Relaxed crystal structures

LaYSiO4(CN2) (P21/c), relaxed in r2SCAN:
{"group": "P2_1/c", "cell": {"a": 6.588, "b": 12.669, "c": 6.376, "beta": 107.48}, "sites": [["Y", "4e", 0.0222, 0.1391, 0.3178], ["La", "4e", 0.4032, 0.6047, 0.7338], ["Si", "4e", 0.084, 0.1002, 0.798], ["C", "4e", 0.4859, 0.6501, 0.2542], ["O", "4e", 0.0112, 0.68, 0.5536], ["O", "4e", 0.1221, 0.5629, 0.907], ["O", "4e", 0.2352, 0.1634, 0.6832], ["O", "4e", 0.1978, -0.0069, 0.9106], ["N", "4e", 0.3672, 0.698, 0.3368], ["N", "4e", 0.3987, 0.1011, 0.3308]]}

La2Si3O9 (P-1), relaxed in r2SCAN:
{"group": "P-1", "cell": {"a": 6.819, "b": 9.861, "c": 6.869, "alpha": 74.44, "beta": 102.76, "gamma": 86.62}, "sites": [["La", "2i", 0.2688, 0.4987, 0.7685], ["La", "2i", 0.0375, 0.8453, 0.2484], ["Si", "2i", 0.1712, 0.2055, 0.1771], ["Si", "2i", 0.2287, 0.4641, 0.2908], ["Si", "2i", 0.521, 0.2158, 0.5222], ["O", "2i", 0.2372, 0.2563, 0.9608], ["O", "2i", 1.0059, 0.0985, 0.1455], ["O", "2i", 0.0697, 0.3554, 0.2149], ["O", "2i", 0.359, 0.516, 0.1239], ["O", "2i", 0.0936, 0.5782, 0.3484], ["O", "2i", 0.3815, 0.3667, 0.5153], ["O", "2i", 0.6984, 0.2616, 0.4043], ["O", "2i", 0.6327, 0.1328, 0.7561], ["O", "2i", 0.3479, 0.1412, 0.394]]}

KLaSiO4 (Pnma), relaxed in r2SCAN:
{"group": "Pbnm", "cell": {"a": 5.506, "b": 11.886, "c": 6.899}, "sites": [["K", "4a", 0, 0, 0], ["La", "4c", 0.0106, 0.2878, 0.25], ["Si", "4c", 0.4514, 0.1115, 0.25], ["O", "4c", 0.7429, 0.1303, 0.25], ["O", "4c", 0.124, 0.4789, 0.25], ["O", "8d", 0.3194, 0.1757, 0.0643]]}

KLaSiO4 (P21/c), no spin, relaxed in r2SCAN:
{"group": "P2_1/n", "cell": {"a": 9.581, "b": 7.3, "c": 5.568, "beta": 88.42}, "sites": [["K", "4e", 0.0824, 0.1513, 0.2456], ["La", "4e", 0.6931, -0.0004, 0.2666], ["Si", "4e", 0.416, 0.2294, 0.2492], ["O", "4e", 0.4294, 0.0072, 0.269], ["O", "4e", 0.5752, 0.3121, 0.2417], ["O", "4e", 0.3313, 0.3006, 0.4896], ["O", "4e", 0.3338, 0.2828, 1.006]]}
